Relaxed point defects in WZr3N6 (Iba2)

Each is one defect in a periodic cell, named by the atoms that it adds and removes. Nearby atoms may have rearranged, and its site needn't be the most stable one. Unless it was free, the lattice is the bulk crystal's, which may come from another functional.

N in place of one Zr atom (N49W8Zr23, charge +2, atomic moments summing to 0.7 μB), loosely relaxed in r2SCAN:
80
Lattice="-10.0283 0 0 0 -10.0339 0 0 0 10.0793" pbc="T T T"
Zr -2.455 -7.155 0.017
Zr -7.547 -2.949 0.029
Zr -2.483 -2.044 0.041
Zr -5.042 -9.98 0.406
Zr -0.11 -4.986 0.406
N -1.657 -3.735 1.116
N -0.999 -0.926 1.145
N -8.56 -8.891 1.168
N -3.418 -8.742 1.187
N -7.572 -7.915 1.168
N -7.986 -6.669 1.235
N -3.827 -5.881 1.205
N -6.126 -4.081 1.226
N -6.719 -1.232 1.189
N -6.325 -8.319 1.377
N -1.09 -6.481 1.492
N -8.807 -3.815 1.64
N -3.827 -1.352 1.584
Zr -4.575 -7.409 2.447
Zr -5.409 -2.463 2.431
Zr -0.44 -2.542 2.45
Zr -9.665 -7.5 2.559
W -2.625 -4.912 2.642
W -2.58 -9.93 2.686
W -7.415 -4.997 2.669
W -7.616 -0.246 2.716
N -1.269 -8.689 3.339
N -3.803 -3.663 3.329
N -6.2 -6.37 3.395
N -8.812 -1.46 3.373
N -8.842 -5.856 3.748
N -3.867 -9.23 3.829
N -1.196 -4.215 3.776
N -1.666 -1.295 3.813
N -6.202 -0.79 3.809
N -8.442 -8.836 3.859
N -3.361 -6.278 3.854
N -6.633 -3.752 3.865
Zr -5.023 -5.04 4.716
Zr -0.06 -0.014 4.676
Zr -7.517 -7.145 5.106
Zr -2.458 -2.916 5.11
Zr -2.539 -7.896 5.157
Zr -7.497 -2.176 5.182
Zr -5.058 -10.001 5.523
Zr -10.013 -4.995 5.454
N -6.652 -8.758 6.14
N -1.138 -9.093 6.221
N -1.69 -6.276 6.201
N -6.155 -5.935 6.242
N -3.891 -4.061 6.23
N -8.403 -3.741 6.187
N -8.906 -0.949 6.215
N -3.251 -1.249 6.254
N -1.184 -3.601 6.607
N -6.155 -1.446 6.588
N -3.836 -8.631 6.687
N -8.824 -6.376 6.662
Zr -5.495 -7.565 7.547
Zr -0.433 -7.489 7.502
Zr -9.618 -2.566 7.494
Zr -4.616 -2.532 7.532
W -2.515 -0.099 7.608
W -7.673 -0.02 7.639
W -7.511 -5.104 7.743
W -2.595 -5.078 7.684
N -8.828 -8.782 8.161
N -3.818 -6.345 8.364
N -6.242 -3.675 8.432
N -1.207 -1.279 8.383
N -6.155 -9.363 8.739
N -1.222 -5.773 8.819
N -1.552 -8.691 8.938
N -6.652 -6.278 8.884
N -8.863 -4.224 8.867
N -3.367 -3.71 8.908
N -8.384 -1.31 8.908
N -3.851 -0.741 8.865
Zr -10.016 -9.985 9.663
Zr -5.04 -5.007 9.682

N in place of one Zr atom (N49W8Zr23, charge -2, atomic moments summing to 0.7 μB), loosely relaxed in r2SCAN:
80
Lattice="-10.0283 0 0 0 -10.0339 0 0 0 10.0793" pbc="T T T"
Zr -7.526 -7.876 0.034
Zr -2.594 -7.09 0.004
Zr -2.566 -2.102 0.031
Zr -7.544 -2.861 0.086
Zr -4.99 -10 0.433
Zr -10.02 -5.028 0.422
N -8.485 -6.311 1.05
N -8.892 -9.133 1.158
N -3.316 -8.763 1.176
N -3.915 -5.93 1.226
N -6.142 -4.023 1.225
N -1.726 -3.731 1.202
N -6.702 -1.217 1.169
N -1.115 -0.939 1.151
N -6.195 -8.59 1.567
N -8.844 -3.63 1.646
N -3.848 -1.382 1.561
N -1.235 -6.34 1.734
Zr -9.597 -7.512 2.437
Zr -4.574 -7.454 2.443
Zr -5.38 -2.495 2.489
Zr -0.464 -2.471 2.473
W -7.545 -0.086 2.548
W -2.499 -9.917 2.626
W -2.328 -4.968 2.63
W -7.548 -4.887 2.66
N -1.248 -8.68 3.317
N -6.166 -6.264 3.261
N -8.816 -1.307 3.289
N -3.81 -3.612 3.461
N -8.748 -5.872 3.692
N -3.843 -9.287 3.799
N -8.43 -8.739 3.812
N -1.179 -4.159 3.796
N -6.209 -0.763 3.804
N -3.406 -6.309 3.921
N -6.725 -3.668 3.867
N -1.639 -1.287 3.862
Zr -0.01 -10.024 4.631
Zr -4.946 -4.99 4.633
Zr -7.357 -7.156 4.731
Zr -2.593 -7.92 5.106
Zr -2.464 -2.953 5.081
Zr -7.514 -2.033 5.101
Zr -5.01 -0.006 5.503
N -9.094 -6.829 6.079
N -1.233 -9.179 6.229
N -6.792 -8.745 6.183
N -6.286 -5.896 6.202
N -3.339 -1.294 6.19
N -8.991 -0.97 6.164
N -3.865 -4.136 6.266
N -8.083 -3.632 6.343
N -1.984 -6.396 6.393
N -3.928 -8.632 6.61
N -6.211 -1.338 6.676
N -1.252 -3.672 6.827
N -8.965 -6.154 7.03
Zr -5.462 -7.39 7.516
W -2.378 -4.955 7.532
Zr -9.56 -2.542 7.49
Zr -4.561 -2.49 7.54
W -7.498 -9.851 7.616
Zr -0.649 -7.561 7.607
W -2.451 -0.101 7.604
W -7.364 -4.72 7.691
N -8.86 -8.658 8.327
N -1.238 -1.349 8.326
N -6.183 -3.537 8.512
N -3.883 -6.456 8.562
N -6.216 -9.215 8.821
N -3.857 -0.785 8.835
N -1.706 -8.775 8.922
N -6.653 -6.258 8.923
N -1.204 -5.851 8.911
N -8.812 -4.162 8.889
N -3.434 -3.685 8.949
N -8.437 -1.286 8.889
Zr -4.964 -5.024 9.729
Zr -10.009 -0.029 9.674

N in place of one Zr atom (N49W8Zr23, charge -4, atomic moments summing to 0.7 μB), loosely relaxed in r2SCAN:
80
Lattice="-10.0283 0 0 0 -10.0339 0 0 0 10.0793" pbc="T T T"
Zr -7.519 -7.881 0.013
Zr -7.529 -2.903 0.025
Zr -4.97 -10.012 0.442
Zr -10.002 -5.005 0.408
N -8.482 -6.316 1.04
N -6.704 -1.229 1.149
N -8.887 -9.159 1.163
N -3.319 -8.753 1.169
N -3.921 -5.929 1.218
N -6.138 -4.031 1.224
N -1.731 -3.717 1.192
N -1.117 -0.922 1.15
N -6.202 -8.614 1.594
N -8.843 -3.628 1.637
N -3.838 -1.377 1.578
N -1.237 -6.333 1.726
Zr -9.598 -7.505 2.433
Zr -4.585 -7.445 2.449
Zr -5.396 -2.504 2.482
Zr -0.453 -2.472 2.469
W -7.539 -0.072 2.493
W -2.496 -9.926 2.626
W -2.331 -4.953 2.616
W -7.55 -4.93 2.669
N -1.249 -8.67 3.315
N -6.188 -6.267 3.276
N -8.815 -1.304 3.284
N -3.823 -3.629 3.438
N -8.794 -5.869 3.666
N -3.842 -9.269 3.804
N -8.426 -8.743 3.803
N -1.179 -4.146 3.785
N -6.2 -0.769 3.791
N -3.409 -6.311 3.914
N -6.733 -3.668 3.87
N -1.65 -1.28 3.855
Zr -10.026 -10.01 4.621
Zr -4.964 -4.988 4.624
Zr -7.451 -7.18 4.828
Zr -2.581 -7.918 5.106
Zr -2.489 -2.947 5.103
Zr -7.524 -2.008 5.069
Zr -5.006 -0.023 5.502
N -1.236 -9.199 6.214
N -6.736 -8.761 6.2
N -8.988 -6.922 6.211
N -6.271 -5.894 6.235
N -3.37 -1.303 6.18
N -8.996 -0.962 6.159
N -3.898 -4.123 6.251
N -8.096 -3.618 6.302
N -2.005 -6.387 6.389
N -3.877 -8.673 6.664
N -6.223 -1.35 6.67
N -1.287 -3.648 6.807
N -8.946 -6.15 7.266
Zr -0.534 -7.446 7.55
Zr -9.597 -2.539 7.495
Zr -4.589 -2.494 7.55
W -2.449 -10.017 7.6
W -7.473 -9.89 7.644
Zr -5.455 -7.399 7.55
W -2.389 -4.957 7.555
W -7.437 -4.782 7.564
N -1.233 -1.325 8.334
N -8.824 -8.71 8.353
N -3.856 -6.427 8.532
N -6.211 -3.586 8.496
N -6.19 -9.231 8.838
N -3.863 -0.796 8.843
N -1.694 -8.746 8.894
N -1.236 -5.786 8.92
N -8.853 -4.119 8.882
N -3.426 -3.681 8.943
N -8.412 -1.295 8.878
N -6.578 -6.315 8.979
Zr -10.013 -0.04 9.637
Zr -5.001 -5.015 9.714
Zr -2.596 -7.069 10.067
Zr -2.559 -2.084 10.076

N in place of one W atom (N49W7Zr24, charge +1), loosely relaxed in r2SCAN:
80
Lattice="-10.0283 0 0 0 -10.0339 0 0 0 10.0793" pbc="T T T"
Zr -7.517 -7.924 0.017
Zr -2.412 -7.09 0.045
Zr -7.476 -2.907 0.013
Zr -2.488 -2.117 0.092
Zr -5.048 -10.015 0.382
Zr -0.007 -4.987 0.49
N -6.415 -1.403 0.914
N -9.144 -8.796 0.961
N -3.169 -8.749 1.24
N -8.26 -6.232 1.218
N -3.844 -5.927 1.16
N -6.013 -4.041 1.165
N -1.605 -3.704 1.191
N -1.054 -0.966 1.158
N -6.019 -8.42 1.309
N -1.158 -6.394 1.616
N -8.765 -3.639 1.691
N -3.75 -1.335 1.734
Zr -4.605 -7.467 2.419
Zr -5.47 -2.494 2.431
Zr -0.341 -2.445 2.445
Zr -9.674 -7.588 2.454
W -2.621 -9.944 2.599
W -7.624 -5.146 2.66
W -2.517 -4.932 2.691
N -3.757 -3.64 3.309
N -6.251 -6.352 3.359
N -1.234 -8.688 3.459
N -8.658 -1.2 3.47
N -7.777 -0.17 3.629
N -3.89 -9.24 3.799
N -8.301 -8.976 3.841
N -1.151 -4.254 3.82
N -6.514 -0.501 3.823
N -3.349 -6.268 3.857
N -8.866 -5.888 3.856
N -6.585 -3.688 3.864
N -1.556 -1.348 3.883
Zr -5.029 -5.011 4.651
Zr -0.162 -0.04 4.725
Zr -2.527 -7.909 5.104
Zr -7.484 -7.151 5.111
Zr -2.451 -2.901 5.097
Zr -7.505 -2.221 5.173
Zr -5.033 -10.014 5.477
Zr -0.016 -5.043 5.52
N -6.738 -8.801 6.199
N -1.674 -6.29 6.206
N -6.11 -6.009 6.189
N -3.862 -4.116 6.241
N -8.352 -3.792 6.247
N -3.319 -1.274 6.212
N -1.183 -9.112 6.278
N -8.912 -0.967 6.287
N -6.148 -1.474 6.545
N -3.885 -8.658 6.614
N -1.166 -3.614 6.631
N -8.832 -6.425 6.68
Zr -5.451 -7.58 7.488
Zr -0.479 -7.508 7.51
Zr -9.613 -2.526 7.535
Zr -4.59 -2.521 7.506
W -7.629 -9.953 7.623
W -2.587 -5.056 7.683
W -7.571 -5.018 7.703
W -2.492 -0.116 7.676
N -8.847 -8.734 8.239
N -3.786 -6.356 8.329
N -6.249 -3.72 8.361
N -1.258 -1.361 8.358
N -6.236 -9.294 8.792
N -1.687 -8.736 8.896
N -6.661 -6.328 8.875
N -1.184 -5.789 8.865
N -8.855 -4.28 8.87
N -3.354 -3.737 8.914
N -8.416 -1.317 8.946
N -3.822 -0.818 8.867
Zr -0.028 -10.01 9.698
Zr -5.023 -5.061 9.67

N in place of one W atom (N49W7Zr24, charge -1), loosely relaxed in r2SCAN:
80
Lattice="-10.0283 0 0 0 -10.0339 0 0 0 10.0793" pbc="T T T"
Zr -7.51 -7.928 0.024
Zr -2.389 -7.09 0.068
Zr -7.461 -2.9 0.064
Zr -2.483 -2.106 0.115
Zr -5.055 -10.026 0.43
Zr -0.002 -4.97 0.503
N -9.136 -8.804 0.973
N -6.422 -1.396 0.963
N -8.254 -6.229 1.214
N -3.806 -5.905 1.187
N -6.087 -4.132 1.203
N -1.598 -3.695 1.194
N -1.049 -0.959 1.173
N -3.154 -8.737 1.258
N -5.994 -8.372 1.288
N -1.127 -6.393 1.614
N -8.778 -3.621 1.691
N -3.747 -1.339 1.719
Zr -4.589 -7.471 2.413
Zr -5.47 -2.537 2.409
Zr -9.662 -7.579 2.459
Zr -0.345 -2.446 2.457
W -2.621 -9.942 2.604
W -7.566 -5.156 2.621
W -2.538 -4.946 2.708
N -3.751 -3.658 3.33
N -6.224 -6.354 3.372
N -1.23 -8.686 3.458
N -8.661 -1.181 3.454
N -7.788 -0.159 3.632
N -3.892 -9.254 3.812
N -8.306 -8.959 3.846
N -8.842 -5.878 3.849
N -1.142 -4.24 3.827
N -3.331 -6.275 3.872
N -6.577 -3.679 3.892
N -1.56 -1.344 3.901
N -6.522 -0.485 3.852
Zr -5.034 -4.995 4.665
Zr -0.157 -0.037 4.725
Zr -2.53 -7.923 5.117
Zr -7.487 -7.146 5.113
Zr -2.435 -2.911 5.11
Zr -7.492 -2.212 5.166
Zr -5.065 -9.996 5.487
Zr -0.006 -5.047 5.515
N -6.726 -8.787 6.198
N -1.69 -6.288 6.218
N -6.105 -6.002 6.201
N -3.297 -1.266 6.235
N -1.177 -9.102 6.279
N -3.865 -4.102 6.252
N -8.343 -3.791 6.254
N -8.921 -0.981 6.262
N -3.887 -8.65 6.622
N -1.158 -3.609 6.637
N -6.144 -1.474 6.559
N -8.84 -6.432 6.669
Zr -5.466 -7.576 7.488
Zr -0.475 -7.51 7.51
Zr -9.607 -2.517 7.515
Zr -4.585 -2.522 7.52
W -7.639 -9.992 7.691
W -2.594 -5.068 7.705
W -7.553 -4.975 7.726
W -2.508 -0.136 7.683
N -8.841 -8.726 8.252
N -3.786 -6.364 8.36
N -6.237 -3.717 8.373
N -1.256 -1.359 8.373
N -6.237 -9.308 8.8
N -1.672 -8.725 8.908
N -6.666 -6.328 8.88
N -1.184 -5.769 8.871
N -8.848 -4.263 8.882
N -3.374 -3.737 8.936
N -8.414 -1.305 8.93
N -3.831 -0.81 8.881
Zr -0.032 -9.994 9.702
Zr -5.038 -5.081 9.714

N in place of one W atom (N49W7Zr24, charge -3), loosely relaxed in r2SCAN:
80
Lattice="-10.0283 0 0 0 -10.0339 0 0 0 10.0793" pbc="T T T"
Zr -7.524 -7.928 0.049
Zr -2.388 -7.093 0.098
Zr -7.438 -2.93 0.052
Zr -2.484 -2.092 0.131
Zr -5.035 -10.029 0.406
Zr -10.015 -4.953 0.495
N -6.384 -1.42 0.898
N -9.18 -8.768 0.981
N -3.191 -8.755 1.238
N -8.275 -6.221 1.231
N -3.834 -5.934 1.184
N -6.093 -4.153 1.211
N -1.596 -3.69 1.196
N -1.027 -0.961 1.156
N -6.024 -8.403 1.309
N -1.173 -6.336 1.668
N -8.768 -3.592 1.677
N -3.748 -1.365 1.661
Zr -4.617 -7.494 2.415
Zr -5.422 -2.507 2.423
Zr -9.635 -7.54 2.535
Zr -0.356 -2.44 2.468
W -2.58 -9.916 2.644
W -7.545 -5.107 2.623
W -2.501 -4.992 2.721
N -7.536 -0.616 3.126
N -3.747 -3.667 3.345
N -1.312 -8.685 3.38
N -6.238 -6.383 3.408
N -8.583 -1.345 3.459
N -3.91 -9.261 3.813
N -1.157 -4.246 3.849
N -6.369 -0.885 3.775
N -3.334 -6.294 3.872
N -8.826 -5.665 3.867
N -6.555 -3.716 3.907
N -1.553 -1.33 3.877
N -8.782 -8.488 4.176
Zr -0.006 -9.987 4.729
Zr -5.037 -4.998 4.662
Zr -2.549 -7.949 5.115
Zr -7.587 -7.122 5.089
Zr -2.448 -2.886 5.08
Zr -7.458 -2.235 5.216
Zr -5.107 -10.003 5.466
Zr -0.027 -5.02 5.552
N -6.679 -8.764 6.146
N -1.695 -6.305 6.211
N -3.317 -1.268 6.217
N -1.193 -9.135 6.259
N -6.148 -5.891 6.282
N -3.856 -4.11 6.266
N -8.355 -3.784 6.271
N -8.889 -0.978 6.257
N -3.898 -8.641 6.604
N -1.17 -3.59 6.649
N -8.856 -6.377 6.737
N -6.157 -1.43 6.657
Zr -5.482 -7.559 7.469
Zr -0.482 -7.517 7.495
Zr -9.596 -2.541 7.539
Zr -4.581 -2.508 7.545
W -7.623 -10.013 7.703
W -2.613 -5.065 7.707
W -7.51 -5.014 7.69
W -2.486 -0.137 7.651
N -8.841 -8.729 8.231
N -1.237 -1.342 8.347
N -3.798 -6.366 8.357
N -6.209 -3.723 8.39
N -6.229 -9.261 8.789
N -1.679 -8.719 8.895
N -6.682 -6.333 8.91
N -1.183 -5.787 8.878
N -8.847 -4.226 8.88
N -3.358 -3.742 8.946
N -8.395 -1.284 8.933
N -3.822 -0.811 8.856
Zr -0.029 -9.966 9.703
Zr -5.043 -5.083 9.73

N in place of one W atom (N49W7Zr24, charge -2, atomic moments summing to 0.7 μB), loosely relaxed in r2SCAN:
80
Lattice="-10.0283 0 0 0 -10.0339 0 0 0 10.0793" pbc="T T T"
Zr -7.506 -7.931 0.02
Zr -2.384 -7.088 0.074
Zr -7.45 -2.912 0.055
Zr -2.481 -2.097 0.124
Zr -5.046 -10.026 0.429
Zr -0.014 -4.967 0.51
N -6.415 -1.405 0.942
N -9.136 -8.798 0.969
N -8.252 -6.234 1.212
N -3.806 -5.9 1.188
N -6.098 -4.144 1.222
N -1.595 -3.686 1.197
N -1.057 -0.937 1.186
N -3.162 -8.736 1.256
N -5.992 -8.371 1.288
N -1.128 -6.386 1.626
N -8.775 -3.634 1.699
N -3.753 -1.341 1.711
Zr -4.586 -7.478 2.419
Zr -5.475 -2.512 2.423
Zr -9.644 -7.591 2.478
Zr -0.322 -2.424 2.485
W -2.601 -9.942 2.608
W -7.569 -5.143 2.597
W -2.538 -4.948 2.705
N -3.753 -3.656 3.334
N -1.229 -8.69 3.445
N -6.223 -6.356 3.376
N -8.7 -1.199 3.429
N -7.788 -0.164 3.555
N -3.885 -9.249 3.817
N -1.141 -4.237 3.83
N -8.326 -8.943 3.854
N -3.323 -6.277 3.873
N -8.837 -5.874 3.853
N -6.571 -3.675 3.906
N -1.583 -1.332 3.902
N -6.514 -0.535 3.865
Zr -5.043 -4.996 4.663
Zr -0.112 -0.04 4.719
Zr -2.53 -7.935 5.119
Zr -7.491 -7.16 5.082
Zr -2.435 -2.91 5.104
Zr -7.501 -2.174 5.127
Zr -5.093 -10.014 5.473
Zr 0 -5.041 5.515
N -6.723 -8.788 6.198
N -1.678 -6.292 6.214
N -6.11 -6.002 6.199
N -3.305 -1.272 6.233
N -1.185 -9.116 6.283
N -3.859 -4.11 6.261
N -8.329 -3.783 6.262
N -8.924 -0.971 6.273
N -3.889 -8.655 6.62
N -1.153 -3.605 6.635
N -6.164 -1.472 6.596
N -8.83 -6.414 6.694
Zr -5.467 -7.575 7.478
Zr -0.479 -7.513 7.514
Zr -9.598 -2.513 7.518
Zr -4.599 -2.515 7.535
W -7.63 -9.997 7.692
W -2.606 -5.058 7.704
W -7.58 -4.988 7.706
W -2.504 -0.141 7.66
N -8.84 -8.727 8.248
N -3.787 -6.361 8.36
N -6.232 -3.724 8.391
N -1.251 -1.357 8.374
N -6.232 -9.306 8.802
N -1.671 -8.72 8.911
N -6.661 -6.335 8.881
N -1.18 -5.774 8.873
N -8.851 -4.265 8.884
N -3.364 -3.736 8.94
N -8.411 -1.304 8.937
N -3.83 -0.81 8.877
Zr -0.034 -9.988 9.703
Zr -5.05 -5.086 9.711

Zr in place of one N atom (N47W8Zr25, charge +1), loosely relaxed in r2SCAN:
80
Lattice="-10.0283 0 0 0 -10.0339 0 0 0 10.0793" pbc="T T T"
Zr -7.614 -7.86 0.021
Zr -7.539 -2.911 0.048
Zr -2.471 -7.112 0.084
Zr -10.006 -5.057 0.394
Zr -4.953 -0.023 0.404
N -0.805 -1.184 0.973
N -3.333 -8.771 1.239
N -3.918 -5.965 1.179
N -6.128 -4.073 1.176
N -1.738 -3.777 1.192
N -6.6 -1.265 1.204
N -8.4 -6.312 1.252
N -6.267 -8.663 1.628
N -1.251 -6.356 1.582
N -8.824 -3.676 1.558
N -3.723 -1.35 1.696
Zr -9.886 -9.857 2.226
Zr -4.593 -7.437 2.488
Zr -0.341 -2.697 2.521
Zr -5.411 -2.61 2.51
W -7.465 -5.13 2.594
W -2.519 -4.882 2.575
W -7.161 -0.015 2.61
W -2.77 -9.998 2.694
Zr -9.807 -7.082 2.833
N -6.247 -6.378 3.34
N -8.758 -1.353 3.326
N -1.284 -8.611 3.378
N -3.77 -3.672 3.374
N -8.507 -8.69 3.635
N -1.191 -4.335 3.807
N -1.527 -1.227 3.772
N -3.927 -9.197 3.885
N -3.447 -6.336 3.899
N -8.732 -5.56 3.944
N -6.567 -3.708 3.902
N -6.093 -0.911 3.93
Zr -5.007 -5.031 4.691
Zr -0.01 -10.017 4.885
Zr -7.561 -2.105 4.961
Zr -2.501 -7.87 5.068
Zr -7.537 -7.141 5.109
Zr -2.483 -2.868 5.091
Zr -0.022 -5.046 5.532
Zr -5.007 -0.041 5.564
N -6.766 -8.78 6.23
N -6.156 -5.968 6.228
N -8.246 -3.76 6.246
N -3.426 -1.32 6.156
N -1.186 -9.146 6.345
N -1.7 -6.29 6.257
N -3.821 -4.152 6.252
N -8.873 -0.944 6.277
N -1.136 -3.56 6.548
N -3.855 -8.674 6.72
N -8.841 -6.412 6.68
N -6.221 -1.365 6.817
Zr -5.507 -7.522 7.546
Zr -9.602 -2.544 7.471
W -2.524 -9.931 7.642
Zr -0.392 -7.483 7.571
W -2.624 -5.147 7.637
W -7.517 -4.886 7.604
Zr -4.531 -2.542 7.553
W -7.354 -0.073 7.654
N -1.282 -1.354 8.278
N -3.816 -6.373 8.356
N -6.219 -3.698 8.387
N -8.828 -8.618 8.534
N -8.843 -4.239 8.841
N -6.19 -9.229 8.884
N -1.766 -8.739 8.902
N -1.192 -5.839 8.861
N -3.341 -3.75 8.915
N -8.349 -1.327 8.88
N -3.858 -0.883 8.89
N -6.626 -6.356 8.972
Zr -10.01 -0.101 9.386
Zr -5.051 -5.04 9.709
Zr -2.43 -2.119 10.035

Zr in place of one N atom (N47W8Zr25, charge +3), loosely relaxed in r2SCAN:
80
Lattice="-10.0283 0 0 0 -10.0339 0 0 0 10.0793" pbc="T T T"
Zr -2.435 -2.12 0.009
Zr -2.471 -7.121 0.065
Zr -7.541 -2.891 0.051
Zr -10.011 -5.051 0.388
Zr -4.979 -0.006 0.425
N -0.82 -1.122 1.007
N -3.328 -8.77 1.241
N -8.45 -6.325 1.216
N -3.91 -5.95 1.18
N -6.147 -4.102 1.213
N -1.737 -3.763 1.21
N -6.59 -1.266 1.207
N -6.246 -8.653 1.6
N -1.259 -6.361 1.58
N -8.819 -3.671 1.562
N -3.718 -1.362 1.666
Zr -9.848 -9.921 2.315
Zr -4.597 -7.429 2.48
Zr -5.387 -2.554 2.502
W -7.144 -9.995 2.619
W -7.398 -5.006 2.623
W -2.547 -4.907 2.572
Zr -0.343 -2.747 2.561
W -2.764 -9.971 2.687
Zr -9.729 -7.089 2.713
N -6.246 -6.345 3.295
N -1.248 -8.688 3.386
N -3.793 -3.692 3.365
N -8.782 -1.381 3.385
N -8.412 -8.672 3.549
N -1.207 -4.349 3.813
N -1.596 -1.306 3.78
N -3.923 -9.196 3.868
N -3.451 -6.337 3.895
N -8.783 -5.664 3.897
N -6.643 -3.721 3.865
N -6.066 -0.939 3.925
Zr -5.001 -5.057 4.691
Zr -7.56 -2.078 5
Zr -0.207 -0.173 4.994
Zr -2.541 -7.871 5.129
Zr -7.541 -7.154 5.098
Zr -2.513 -2.909 5.092
Zr -10.022 -5.002 5.53
Zr -5.009 -0.056 5.563
N -6.763 -8.793 6.228
N -1.687 -6.251 6.223
N -6.145 -5.992 6.201
N -8.246 -3.763 6.239
N -3.388 -1.308 6.187
N -1.154 -9.026 6.311
N -3.856 -4.139 6.253
N -8.886 -0.952 6.291
N -8.829 -6.409 6.649
N -1.134 -3.537 6.556
N -3.84 -8.665 6.689
N -6.222 -1.362 6.824
Zr -5.483 -7.522 7.518
Zr -9.593 -2.554 7.505
Zr -4.545 -2.572 7.539
Zr -0.378 -7.474 7.556
W -2.589 -5.137 7.648
W -7.517 -4.9 7.625
W -2.58 -10.011 7.716
W -7.348 -0.055 7.668
N -1.266 -1.32 8.268
N -3.801 -6.358 8.356
N -6.224 -3.699 8.399
N -8.811 -8.613 8.525
N -8.834 -4.241 8.835
N -6.173 -9.225 8.879
N -1.75 -8.733 8.886
N -6.614 -6.343 8.944
N -1.195 -5.813 8.851
N -3.341 -3.726 8.913
N -8.362 -1.314 8.893
N -3.844 -0.837 8.882
Zr -10.019 -0.055 9.396
Zr -5.037 -5.04 9.696
Zr -7.591 -7.835 10.073

Zr in place of one N atom (N47W8Zr25, charge +5), loosely relaxed in r2SCAN:
80
Lattice="-10.0283 0 0 0 -10.0339 0 0 0 10.0793" pbc="T T T"
Zr -7.519 -7.728 0.009
Zr -7.47 -2.892 0.017
Zr -2.511 -7.132 0.08
Zr -5.023 -0.022 0.324
Zr -10.005 -5.096 0.373
N -0.866 -0.971 1.089
N -3.37 -8.778 1.195
N -3.921 -5.954 1.184
N -1.711 -3.761 1.164
N -6.588 -1.276 1.18
N -8.489 -6.339 1.305
N -6.15 -4.174 1.256
N -1.269 -6.389 1.535
N -6.201 -8.677 1.564
N -8.793 -3.708 1.608
N -3.751 -1.37 1.637
Zr -4.625 -7.437 2.498
W -2.594 -4.968 2.489
W -7.401 -4.932 2.546
Zr -0.382 -2.805 2.548
Zr -5.418 -2.538 2.519
W -7.129 -9.956 2.571
W -2.836 -10.002 2.597
Zr -9.954 -9.979 2.698
Zr -9.792 -7.02 2.819
N -8.38 -8.625 3.316
N -6.262 -6.358 3.342
N -3.839 -3.728 3.274
N -1.308 -8.601 3.424
N -8.885 -1.445 3.542
N -1.651 -1.308 3.645
N -1.233 -4.455 3.741
N -3.926 -9.173 3.84
N -3.452 -6.335 3.89
N -6.681 -3.721 3.869
N -6.1 -0.932 3.888
N -8.795 -5.704 4.01
Zr -5.029 -5.092 4.67
Zr -2.611 -2.952 4.924
Zr -7.494 -7.146 5.038
Zr -7.573 -2.072 5.011
Zr -2.473 -7.856 5.072
Zr -10.004 -4.88 5.487
Zr -0.645 -0.768 5.513
Zr -4.923 -0.07 5.491
N -0.77 -2.946 5.974
N -3.27 -1.301 6.091
N -6.752 -8.812 6.182
N -1.608 -6.173 6.2
N -6.161 -5.986 6.206
N -3.766 -4.174 6.231
N -8.126 -3.729 6.296
N -1.175 -9.041 6.368
N -8.793 -0.856 6.372
N -3.838 -8.704 6.725
N -8.781 -6.335 6.757
N -6.134 -1.373 6.784
Zr -5.521 -7.576 7.535
W -7.601 -5.019 7.543
Zr -4.482 -2.621 7.547
W -7.299 -0.153 7.517
Zr -0.369 -7.472 7.6
W -2.621 -9.885 7.727
W -2.668 -5.232 7.66
Zr -9.497 -2.558 7.651
N -1.168 -1.325 8.27
N -3.837 -6.429 8.368
N -6.136 -3.611 8.515
N -6.219 -9.184 8.844
N -1.217 -5.823 8.838
N -3.807 -0.908 8.843
N -1.773 -8.75 8.936
N -8.979 -8.411 8.863
N -6.571 -6.318 8.94
N -8.813 -4.221 8.857
N -3.244 -3.779 8.868
N -8.32 -1.281 8.92
Zr -10.009 -0.082 9.487
Zr -5.056 -5.011 9.668
Zr -2.39 -2.113 10.065

Zr in place of one N atom (N47W8Zr25, charge -1), loosely relaxed in r2SCAN:
80
Lattice="-10.0283 0 0 0 -10.0339 0 0 0 10.0793" pbc="T T T"
Zr -7.478 -7.935 0.117
Zr -2.468 -7.128 0.06
Zr -2.603 -2.154 0.072
Zr -5.036 -0.012 0.195
Zr -0.031 -5.038 0.405
N -8.989 -9.074 1.124
N -6.322 -4.479 1.118
N -8.467 -6.317 1.159
N -3.836 -5.834 1.178
N -1.622 -3.712 1.187
N -1.098 -0.869 1.184
N -3.446 -8.821 1.286
N -6.584 -1.345 1.38
N -1.232 -6.402 1.616
N -6.267 -8.676 1.667
N -8.815 -3.639 1.689
N -3.761 -1.403 1.765
Zr -5.27 -2.933 2.218
W -2.253 -0.03 2.409
W -7.942 -10.031 2.505
Zr -9.669 -7.417 2.533
Zr -4.624 -7.328 2.512
W -7.583 -4.93 2.491
Zr -0.423 -2.585 2.546
W -2.527 -4.949 2.616
Zr -5.216 -0.175 2.84
N -1.295 -8.694 3.395
N -3.743 -3.697 3.417
N -8.768 -1.408 3.439
N -6.23 -6.372 3.465
N -1.124 -4.191 3.818
N -6.639 -3.73 3.803
N -8.469 -8.775 3.868
N -3.307 -6.26 3.891
N -8.892 -5.921 3.857
N -1.649 -1.295 3.852
N -4.118 -8.944 4.057
Zr -5.066 -5.035 4.675
Zr -0.06 -0.009 4.697
Zr -7.515 -7.111 5.048
Zr -2.592 -7.905 5.106
Zr -2.459 -2.913 5.109
Zr -7.404 -2.177 5.089
Zr -9.987 -4.998 5.493
Zr -4.938 -9.98 5.748
N -6.706 -8.74 6.246
N -1.635 -6.282 6.21
N -8.34 -3.7 6.201
N -1.164 -9.16 6.271
N -6.154 -5.887 6.277
N -3.836 -4.161 6.259
N -3.247 -1.287 6.259
N -8.844 -0.865 6.255
N -1.148 -3.586 6.631
N -6.161 -1.448 6.603
N -8.815 -6.354 6.737
N -3.777 -8.626 6.848
W -7.652 -9.927 7.542
Zr -0.461 -7.452 7.546
Zr -9.56 -2.546 7.52
Zr -5.459 -7.503 7.586
W -2.615 -5.074 7.579
Zr -4.57 -2.515 7.566
W -2.384 -0.074 7.624
W -7.506 -5.061 7.686
N -8.847 -8.701 8.3
N -3.818 -6.341 8.372
N -6.208 -3.668 8.378
N -1.179 -1.348 8.405
N -6.22 -9.169 8.832
N -3.813 -0.862 8.825
N -6.716 -6.29 8.93
N -1.186 -5.874 8.889
N -8.837 -4.175 8.886
N -3.198 -3.72 8.857
N -8.34 -1.278 8.938
N -1.623 -8.74 8.965
Zr -10.008 -10.014 9.611
Zr -4.942 -4.951 9.659
Zr -7.49 -2.877 10.054
